Relaxed structures: amorphous Mo40Al23Y20Zr17

A learned potential made each cell by melting and quenching, and DFT then relaxed it at 0 K.

A cell of the glass, with its volume free (Al22Mo39Y20Zr17), relaxed in r2SCAN:
98
Lattice="12.5666 0 0 0 12.5666 0 0 0 12.5666" pbc="T T T"
Mo 0.109 8.539 0.023
Zr 11.382 5.705 0.154
Mo 2.495 9.972 0.222
Al 9.967 8.079 0.591
Y 8.294 3.227 0.746
Zr 1.682 6.438 0.702
Zr 7.772 0.133 1.412
Al 7.951 6.41 1.493
Y 4.82 7.417 1.527
Zr 0.783 3.325 1.672
Zr 1.913 12.555 1.721
Zr 11.058 1.268 1.869
Y 11.116 10.537 1.945
Y 7.359 9.613 1.969
Mo 4.357 10.932 2.002
Y 3.77 4.347 2.055
Zr 4.909 1.347 2.367
Mo 12.128 7.443 2.401
Y 1.966 9.133 3.131
Y 10.621 4.556 3.173
Y 6.545 4.299 3.496
Mo 1.861 6.131 3.621
Zr 9.652 7.668 3.563
Al 2.565 2.045 3.829
Mo 8.877 11.064 3.938
Al 6.257 11.957 3.861
Mo 12.158 1.957 4.171
Y 8.533 1.838 4.267
Al 4.897 9.406 4.302
Al 0.693 11.877 4.301
Zr 6.99 7.322 4.441
Mo 4.406 6.45 4.468
Mo 10.743 12.404 4.482
Mo 1.1 4.06 4.599
Zr 3.456 12.02 4.569
Mo 12.481 6.426 5.113
Y 11.558 9.314 5.184
Mo 4.954 1.58 5.456
Mo 3.681 4.14 5.467
Mo 7.309 10.038 5.477
Al 8.7 5.095 5.688
Al 11.41 3.89 6.037
Mo 7.277 0.058 6.248
Al 2.411 6.805 6.184
Al 6.106 5.44 6.255
Al 10.559 1.412 6.547
Y 1.347 1.709 6.513
Al 8.825 8.311 6.577
Mo 5.302 11.188 6.57
Al 9.548 11.203 6.675
Zr 6.849 2.877 6.806
Y 2.393 9.918 6.812
Y 5.29 8.194 7.145
Zr 12.31 11.612 7.093
Zr 10.806 6.415 7.302
Mo 0.306 7.886 7.609
Mo 4.098 5.48 7.768
Al 3.364 0.091 7.854
Al 3.92 2.788 7.923
Mo 9.545 3.582 7.911
Y 1.148 4.683 8.012
Al 5.882 0.6 8.421
Mo 10.682 9.155 8.379
Zr 8.707 0.924 8.674
Y 8.054 6.228 8.707
Y 7.691 10.441 8.796
Mo 2.606 7.409 8.915
Zr 11.684 2.086 9.174
Mo 10.88 11.522 9.347
Mo 1.003 12.319 9.33
Y 6.189 3.712 9.662
Mo 1.906 2.019 9.788
Y 4.231 10.474 9.775
Al 11.006 4.947 9.853
Al 5.241 6.902 9.915
Zr 0.762 9.548 9.944
Mo 8.921 3.258 10.348
Mo 4.323 1.274 10.376
Mo 0.645 6.595 10.525
Mo 10.765 7.667 10.475
Y 3.398 4.779 10.889
Mo 6.89 0.856 10.969
Mo 0.651 3.944 11.278
Y 7.511 8.284 11.341
Mo 10.267 10.094 11.325
Mo 3.194 7.972 11.4
Al 2.413 12.236 11.443
Zr 9.885 0.42 11.589
Mo 8.899 5.599 11.598
Mo 7.388 11.21 11.766
Mo 10.975 3.078 11.917
Mo 0.273 1.26 12.007
Mo 6.451 5.476 12.029
Mo 12.534 11.376 11.996
Al 5.481 2.783 12.408
Al 5.175 9.761 12.383
Al 2.83 2.131 12.493
Mo 4.744 12.4 12.546

A cell of the glass, with its volume free (Al24Mo41Y20Zr17), relaxed in r2SCAN:
102
Lattice="12.7095 0 0 0 12.7095 0 0 0 12.7095" pbc="T T T"
Zr 1.433 7.255 0.009
Al 0.337 2.665 0.103
Mo 4.526 0.292 0.319
Al 11.02 0.676 0.264
Mo 4.289 6.41 0.532
Mo 1.374 0.237 0.59
Mo 3.023 2.267 0.646
Mo 2.311 4.771 0.687
Y 11.517 5.366 0.675
Mo 1.562 10.05 0.839
Al 5.218 3.93 0.907
Mo 8.134 10.19 0.875
Y 7.901 5.419 0.982
Mo 7.02 1.882 1.235
Mo 12.215 11.246 1.331
Al 9.714 7.99 1.402
Al 4.045 10.393 1.728
Mo 8.96 12.501 1.828
Mo 3.049 7.814 2.328
Mo 6.066 12.013 2.252
Y 6.256 8.214 2.366
Y 10.051 2.699 2.521
Al 12.371 0.687 2.741
Mo 1.321 5.763 2.73
Al 4.716 1.895 2.828
Y 12.441 8.273 2.837
Al 10.247 10.357 2.831
Zr 1.386 2.892 2.883
Zr 2.658 12.537 2.911
Mo 6.999 3.652 3.167
Mo 9.489 5.519 3.255
Y 4.239 5.055 3.413
Al 7.582 0.993 3.861
Mo 2.261 9.72 4.034
Zr 9.451 7.931 4.188
Mo 0.12 11.064 4.226
Mo 12.157 5.379 4.258
Mo 4.602 10.362 4.361
Y 7.759 10.724 4.485
Mo 7.341 5.535 4.599
Mo 5.188 12.693 4.764
Zr 10.438 12.656 4.82
Mo 4.584 7.991 4.88
Mo 1.017 0.708 5.1
Mo 3.247 1.941 5.142
Al 1.825 4.252 5.306
Zr 1.839 7.118 5.321
Zr 5.813 2.754 5.534
Mo 10.931 10.033 5.615
Y 8.897 2.902 5.696
Zr 12.047 2.656 5.814
Al 7.059 7.917 5.771
Zr 10.162 5.587 6.017
Mo 2.619 11.767 5.962
Mo 11.703 7.715 6.227
Y 4.787 5.768 6.608
Al 0.804 9.633 6.578
Zr 7.324 0.579 7.007
Mo 9.303 8.486 7.077
Al 4.464 0.619 7.237
Mo 12.707 5.051 7.163
Y 5.881 10.665 7.229
Al 9.277 11.244 7.295
Zr 3.361 8.863 7.389
Zr 12.595 12.194 7.494
Al 10.179 1.052 7.705
Y 2.019 2.181 7.695
Mo 2.284 5.4 7.793
Y 7.893 5.104 7.961
Mo 0.872 7.33 8.266
Al 10.609 3.729 8.387
Al 10.746 6.6 8.611
Y 6.555 7.927 8.734
Y 5.055 3.136 8.814
Al 2.815 11.738 8.751
Mo 12.419 1.886 8.998
Y 11.273 9.642 9.091
Zr 8.135 2.085 9.765
Mo 4.717 9.88 10.024
Y 3.626 6.854 10.127
Y 7.939 10.696 10.082
Zr 5.406 12.687 10.075
Zr 1.651 9.442 10.168
Mo 10.081 0.148 10.33
Y 0.674 4.53 10.281
Al 12.241 7.218 10.642
Zr 2.529 1.418 10.775
Al 9.653 4.663 10.79
Mo 11.166 2.362 10.902
Y 6.627 5.038 11.005
Zr 0.024 12.08 11.002
Y 9.284 7.762 11.191
Al 3.76 4.09 11.34
Mo 5.659 2.215 11.65
Mo 3.099 11.337 11.593
Al 6.265 8.08 11.881
Al 12.047 9.244 12.249
Mo 7.558 0.033 12.269
Mo 10.021 10.94 12.27
Mo 8.912 2.384 12.376
Al 3.75 8.855 12.376
Mo 5.798 10.749 12.448

A cell of the glass, with its volume free (Al22Mo39Y20Zr17), relaxed in r2SCAN:
98
Lattice="12.5523 0 0 0 12.5523 0 0 0 12.5523" pbc="T T T"
Y 0.561 4.018 0.081
Mo 4.186 2.4 0.419
Y 9.192 2.897 0.419
Mo 10.194 9.74 0.579
Al 1.974 9.071 0.926
Mo 6.81 0.653 1.053
Y 4.568 7.432 1.071
Y 4.993 10.546 1.079
Mo 12.323 10.902 1.256
Mo 1.422 6.4 1.503
Zr 9.666 12.328 1.514
Mo 7.561 5.881 1.817
Al 6.451 3.246 1.884
Mo 9.526 7.651 2.027
Y 1.78 1.919 2.346
Al 11.339 2.025 2.327
Al 12.244 8.507 2.268
Al 4.386 0.517 2.397
Zr 7.624 9.215 2.432
Y 3.81 4.63 2.643
Y 10.52 4.962 2.579
Mo 8.727 2.114 3.167
Zr 2.4 10.997 3.18
Al 12.325 12.414 3.452
Al 0.782 4.791 3.604
Y 2.233 7.634 3.85
Al 4.935 9.234 3.771
Zr 10.285 10.193 3.863
Y 7.175 12.117 3.905
Mo 7.814 4.243 4.037
Y 6.093 6.447 4.399
Mo 9.039 7.228 4.481
Mo 0.457 9.973 4.516
Mo 9.908 0.462 4.637
Y 5.236 2.317 4.588
Zr 11.595 7.316 4.798
Zr 11.837 2.523 5.16
Al 2.218 3.203 5.194
Zr 2.045 0.516 5.459
Al 10.033 4.958 5.554
Zr 4.584 11.392 5.663
Al 3.879 5.055 5.803
Y 7.152 9.147 5.878
Zr 8.544 2.369 6.126
Zr 11.857 11.793 6.258
Zr 3.919 8.311 6.512
Mo 2.164 10.66 6.561
Y 0.95 5.438 6.714
Al 10.03 9.296 6.724
Mo 8.652 11.714 6.747
Al 6.189 3.881 6.882
Zr 7.901 6.154 7.193
Mo 5.978 1.174 7.356
Mo 10.534 6.852 7.493
Mo 1.06 2.133 7.593
Mo 3.767 2.915 7.678
Y 0.357 8.838 7.657
Mo 10.978 1.235 7.834
Al 3.422 0.263 7.989
Mo 5.99 11.129 8.005
Zr 10.879 4.041 8.05
Mo 4.788 5.789 8.131
Mo 8.266 0.713 8.498
Mo 5.501 8.21 8.681
Mo 8.095 8.74 8.687
Mo 10.538 11.264 8.818
Mo 3.43 10.232 8.866
Al 2.761 7.563 9.004
Zr 0.783 12.277 9.093
Y 8.007 3.429 9.509
Zr 2.298 4.804 9.502
Al 12.298 6.265 9.607
Mo 9.496 6.373 9.746
Mo 10.337 8.832 9.702
Mo 0.161 2.918 9.77
Mo 4.893 3.799 9.836
Mo 8.001 11.032 9.808
Al 6.864 6.086 9.899
Y 5.359 0.46 10.296
Mo 10.639 1.543 10.299
Zr 2.513 2.008 10.61
Al 5.653 10.128 10.622
Al 4.502 6.602 10.717
Al 10.606 4.29 10.869
Y 0.345 9.642 11.017
Mo 3.42 9.014 11.121
Al 8.235 0.746 11.266
Mo 10.325 11.582 11.312
Mo 1.899 6.836 11.632
Al 6.445 2.594 11.846
Y 7.648 8.273 11.794
Mo 8.588 5.638 12.146
Y 2.618 11.814 12.244
Zr 12.4 0.707 12.283
Mo 3.382 4.732 12.268
Mo 5.982 5.017 12.338
Y 11.327 6.99 12.353
Mo 7.536 11.1 12.506

A cell of the glass, with its volume free (Al24Mo41Y20Zr17), relaxed in r2SCAN:
102
Lattice="12.7235 0 0 0 12.7235 0 0 0 12.7235" pbc="T T T"
Zr 1.237 1.687 0.18
Mo 2.414 6.795 0.188
Mo 5.338 9.86 0.322
Zr 9.639 0.878 0.532
Mo 2.818 9.522 0.611
Y 7.225 5.376 0.893
Mo 4.718 7.363 0.978
Mo 0.321 9.142 0.963
Mo 0.236 11.794 0.962
Y 3.627 12.354 1.101
Y 6.614 2.077 1.427
Mo 9.793 3.52 1.596
Mo 3.94 4.792 1.585
Al 10.238 8.952 1.685
Zr 10.545 6.098 1.934
Zr 0.705 4.43 2.148
Y 7.337 8.368 2.084
Al 11.844 1.807 2.243
Y 7.783 11.601 2.214
Mo 3.146 2.47 2.395
Zr 2.436 7.389 2.948
Zr 11.163 11.591 2.89
Al 1.23 0.482 3.008
Al 1.663 10.425 3.023
Mo 9.316 1.53 3.277
Al 5.237 6.442 3.446
Zr 4.469 9.7 3.37
Al 4.926 0.758 3.66
Al 5.366 3.543 3.668
Y 12.335 8.242 3.783
Mo 3.068 4.817 4.096
Y 8.041 4.752 4.072
Mo 11.098 3.694 4.205
Mo 7.301 1.718 4.61
Mo 0.559 5.318 4.678
Y 9.478 9.171 4.8
Mo 11.658 1.174 4.916
Zr 1.33 2.672 4.889
Mo 9.605 12.549 5.132
Al 10.703 6.211 5.244
Zr 2.83 12.313 5.234
Y 6.609 11.47 5.306
Mo 2.548 9.364 5.372
Mo 3.547 7.035 5.618
Mo 3.972 2.52 5.679
Y 6.629 7.884 5.774
Mo 9.36 2.633 5.95
Mo 5.24 5.246 5.953
Y 12.643 10.773 6.025
Al 2.398 4.661 6.75
Y 0.719 7.344 6.84
Zr 6.43 2.862 6.897
Mo 8.835 5.323 6.897
Al 0.625 0.821 6.961
Al 4.362 10.231 7.018
Al 7.991 0.523 7.289
Y 12.025 3.93 7.305
Al 4.856 0.202 7.396
Mo 10.762 8.027 7.509
Zr 9.847 10.858 7.466
Al 10.725 1.012 7.622
Mo 2.904 2.007 7.851
Zr 2.163 11.729 8.344
Mo 8.818 2.908 8.422
Al 4.393 4.281 8.393
Mo 6.895 5.125 8.4
Y 4.771 7.458 8.384
Y 6.846 10.718 8.739
Y 8.205 7.81 8.772
Mo 2.315 9.016 8.757
Mo 12.579 9.524 9.12
Mo 11.972 11.891 9.13
Mo 9.902 5.262 9.213
Zr 0.504 1.67 9.61
Mo 11.8 6.992 9.558
Zr 2.028 6.15 9.754
Y 5.74 1.826 9.907
Al 10.046 9.644 9.983
Mo 2.624 3.32 10.132
Y 9.05 12.714 10.143
Mo 10.684 2.637 10.157
Al 12.6 4.465 10.307
Y 4.37 10.879 10.516
Al 2.979 0.781 10.68
Al 7.789 5.776 10.782
Al 3.794 8.123 11.131
Al 1.198 8.453 11.205
Y 4.874 5.191 11.266
Zr 1.162 11.298 11.311
Zr 8.489 3.171 11.384
Mo 6.448 8.024 11.474
Al 11.751 0.496 11.573
Mo 10.299 5.37 11.838
Mo 11.396 8.221 11.926
Mo 7.85 9.945 11.861
Al 6.658 12.36 12.138
Mo 9.027 7.736 12.153
Mo 1.945 4.281 12.402
Mo 0.03 6.159 12.37
Zr 10.652 10.838 12.407
Al 4.037 2.546 12.534
Mo 11.657 3.339 12.63

A cell of the glass, with its volume free (Al22Mo39Y20Zr17), relaxed in r2SCAN:
98
Lattice="12.5837 0 0 0 12.5837 0 0 0 12.5837" pbc="T T T"
Mo 10.723 7.888 0.05
Y 7.769 9.083 0.089
Al 8.698 3.418 0.413
Mo 5.898 4.195 0.38
Mo 8.219 6.009 0.354
Mo 0.806 11.772 0.393
Mo 3.574 3.036 0.554
Al 10.799 0.904 0.842
Y 2.522 8.669 0.855
Mo 6.086 12.188 0.944
Zr 10.427 10.621 1.008
Mo 3.648 0.172 1.235
Mo 10.626 5.748 1.203
Y 0.91 2.06 1.628
Zr 5.584 6.79 1.617
Y 1.29 5.58 1.715
Mo 8.239 1.269 1.964
Al 5.648 2.143 2.206
Mo 7.377 4.687 2.394
Y 12.332 8.606 2.589
Al 7.967 11.12 2.598
Y 8.949 7.657 2.775
Y 5.092 9.864 2.768
Mo 2.037 11.674 2.786
Mo 12.216 11.861 2.891
Y 10.497 3.377 3.059
Zr 4.218 4.442 3.069
Al 3.162 1.612 3.406
Mo 10.058 0.389 3.457
Mo 3.374 6.873 3.689
Mo 5.864 0.078 3.895
Al 11.404 6.035 3.948
Al 2.397 9.303 3.939
Al 10.255 10.354 3.959
Y 7.579 2.628 4.649
Y 1.307 4.092 4.724
Zr 5.968 6.448 4.706
Zr 0.401 0.99 4.858
Mo 4.732 2.552 5.117
Zr 8.019 9.233 5.112
Mo 8.095 12.197 5.062
Zr 0.307 10.473 5.416
Zr 3.254 12.086 5.438
Al 10.262 1.816 5.762
Y 8.92 5.835 5.754
Mo 10.651 8.343 5.777
Al 5.621 10.582 5.758
Y 0.72 7.282 5.925
Al 3.77 5.079 6.006
Mo 11.391 4.467 6.213
Y 3.797 8.253 6.289
Mo 5.721 0.598 6.57
Zr 10.328 11.486 6.612
Mo 2.961 2.344 6.833
Mo 6.618 8.135 7.142
Mo 12.454 2.525 7.177
Mo 0.96 0.085 7.295
Mo 8.468 0.778 7.524
Y 6.16 3.645 7.474
Al 2.216 10.388 7.526
Al 7.53 10.866 7.494
Mo 9.103 8.489 7.69
Zr 9.444 3.445 8.126
Y 1.501 5.063 8.197
Al 10.965 6.286 8.175
Mo 3.741 0.596 8.388
Al 7.884 6.109 8.736
Y 12.005 9.371 8.657
Zr 4.861 10.667 8.665
Al 11.27 0.66 8.822
Y 4.758 6.324 8.912
Al 1.645 2.149 9.177
Zr 6.809 0.876 9.416
Mo 11.782 3.56 9.459
Mo 6.868 8.629 9.573
Y 2.516 8.559 9.927
Y 9.151 10.917 9.902
Zr 1.593 11.758 9.974
Zr 4.44 3.214 10.314
Al 9.441 7.893 10.298
Mo 7.302 3.904 10.504
Zr 9.581 1.814 10.808
Zr 9.782 5.089 10.832
Mo 4.593 0.289 10.991
Y 0.011 6.649 11.078
Al 6.331 10.955 11.056
Mo 12.485 1.502 11.244
Mo 6.426 6.32 11.171
Mo 11.402 11.816 11.318
Zr 1.507 3.98 11.363
Mo 2.408 1.23 11.597
Al 5.005 8.555 11.638
Mo 0.188 9.684 11.659
Al 3.741 5.755 11.991
Mo 6.531 1.811 12.144
Mo 3.581 10.891 12.06
Al 11.478 3.576 12.52
Mo 8.367 12.316 12.489

A cell of the glass, with its volume free (Al24Mo41Y20Zr17), relaxed in r2SCAN:
102
Lattice="12.7286 0 0 0 12.7286 0 0 0 12.7286" pbc="T T T"
Al 8.608 2.312 0.032
Y 5.393 11.236 0.036
Mo 3.802 1.082 0.143
Al 4.988 3.705 0.096
Y 11.257 7.379 0.064
Zr 11.658 2.533 0.741
Mo 0.363 9.857 0.712
Mo 2.682 5.305 0.834
Al 2.448 11.46 0.878
Zr 8.13 9.275 1.14
Y 8.493 5.105 1.238
Mo 12.161 12.242 1.201
Mo 11.776 5.096 1.449
Mo 1.628 1.086 1.609
Zr 6.266 1.566 1.619
Mo 9.7 12.051 1.78
Mo 3.394 9.113 1.873
Y 5.107 6.341 2.09
Mo 3.831 2.865 2.277
Mo 11.114 9.889 2.329
Mo 5.645 9.56 2.511
Zr 1.14 3.754 2.605
Y 1.079 7.404 2.626
Mo 4.117 12.486 2.644
Mo 12.315 1.138 3.068
Y 8.875 2.191 3.194
Al 7.66 7.569 3.328
Zr 7.136 11.786 3.356
Al 6.077 3.825 3.572
Y 10.686 6.879 3.604
Y 1.221 11.032 3.62
Al 11.244 3.718 3.664
Mo 9.115 9.764 3.765
Al 2.345 1.458 4.081
Al 8.275 5.193 4.239
Mo 3.639 8.263 4.367
Mo 4.221 10.805 4.459
Zr 5.043 1.346 4.642
Y 3.309 4.907 4.616
Y 10.469 12.41 4.881
Al 5.945 6.41 5.071
Mo 0.12 5.236 5.18
Zr 6.278 9.195 5.371
Zr 11.497 9.341 5.513
Al 7.616 0.94 5.579
Mo 1.149 7.408 5.695
Y 0.103 2.171 5.841
Mo 10.236 4.636 5.949
Mo 8.478 10.685 6.042
Mo 9.854 2.292 6.194
Zr 8.723 7.604 6.163
Mo 1.909 9.614 6.346
Zr 2.701 12.434 6.446
Y 6.991 4.175 6.626
Mo 3.836 7.135 6.578
Zr 5.737 11.907 6.944
Al 11.486 6.797 6.989
Al 0.04 11.69 7.034
Y 2.995 2.745 7.252
Mo 4.297 9.515 7.328
Al 1.661 5.516 7.402
Mo 10.362 10.76 7.689
Al 8.502 0.15 7.85
Mo 12.675 8.996 8.031
Zr 11.963 4.103 8.161
Mo 7.288 10.107 8.186
Al 9.217 5.639 8.285
Y 6.028 1.953 8.389
Mo 9.127 3.021 8.435
Al 4.331 5.057 8.563
Zr 11.196 1.006 8.69
Y 6.382 7.367 8.689
Mo 1.321 0.976 8.819
Zr 1.975 10.771 8.98
Y 2.7 7.702 9.326
Y 9.938 8.346 9.434
Mo 11.89 11.234 9.685
Zr 3.893 0.068 9.84
Mo 1.751 4.465 9.809
Al 12.531 6.533 9.766
Mo 4.923 10.101 9.821
Mo 9.38 11.529 9.912
Mo 6.746 12.15 9.926
Mo 8.528 1.53 10.278
Mo 3.904 2.867 10.432
Y 6.952 4.459 10.52
Al 0.042 2.579 10.663
Al 0.262 9.094 10.803
Al 7.5 9.684 10.95
Y 10.351 4.432 11.053
Mo 3.594 5.304 11.217
Mo 6.096 1.486 11.442
Mo 2.856 10.052 11.447
Zr 0.996 12.724 11.462
Al 10.721 0.45 11.677
Al 8.211 7.108 11.724
Y 5.132 7.93 12.041
Mo 0.596 5.047 12.154
Zr 10.467 10.353 12.211
Al 8.149 12.335 12.322
Mo 2.142 2.914 12.397
Al 2.025 7.662 12.41
